Relaxed structures: Fm-3m ErSb(100) on Fm-3m TiC(100)

1 cell of ErSb(100) on 2 of TiC(100), with [01-1] along [001]; the film is strained by +0.0% and +0.0% in the plane and +0.2% along its normal. The learned potential PET-MAD placed the film on the substrate, for up to three pairs of terminations. DFT then relaxed up to 6 Å on each side of the interface, with the rest of the substrate held and the rest of the film rigid, and the same atoms of each slab alone.

The interface (12 C, 4 Er, 4 Sb and 12 Ti atoms), relaxed in r2SCAN+rVV10:
32
Lattice="3.0589 3.0589 0 -3.0589 3.0589 0 0 0 35.84" pbc="T T F"
C -0.001 3.059 6.616
C 3.058 3.059 6.616
Ti 1.528 1.53 6.716
Ti 1.528 4.589 6.716
Ti -0.001 0.002 8.806
C 1.528 1.529 8.789
Ti -0.001 3.061 8.806
C 1.528 4.588 8.789
C 0 3.058 10.942
C 3.058 3.058 10.942
Ti -1.53 1.532 10.95
Ti 1.528 1.532 10.95
Ti -0.001 0.001 13.087
C -1.53 1.531 13.127
C 1.529 1.53 13.114
Ti -0.001 3.06 13.086
Ti -1.53 1.53 15.213
Ti 1.529 1.53 15.227
C -0.001 0.001 15.289
C -0.001 3.059 15.289
Ti -0.001 0 17.337
Ti -0.001 3.059 17.337
C 1.529 1.53 17.398
C -1.53 1.53 17.576
Sb 1.528 1.53 19.678
Er 1.528 4.588 19.982
Er 1.526 1.531 22.972
Sb 1.526 4.59 22.982
Sb 1.526 1.532 25.965
Er 1.526 4.587 26.05
Er 1.524 1.53 28.96
Sb 1.526 4.59 29.228

The strained slab of Fm-3m ErSb(100) alone (4 Er and 4 Sb atoms), relaxed in r2SCAN+rVV10:
8
Lattice="3.0589 3.0589 0 -3.0589 3.0589 0 0 0 23.04" pbc="T T F"
Sb 1.521 1.533 6.816
Er 1.521 4.592 7.07
Er 1.521 1.531 9.947
Sb 1.521 4.59 10.05
Sb 1.519 1.529 13.025
Er 1.519 4.585 13.11
Er 1.517 1.527 16.02
Sb 1.518 4.588 16.288
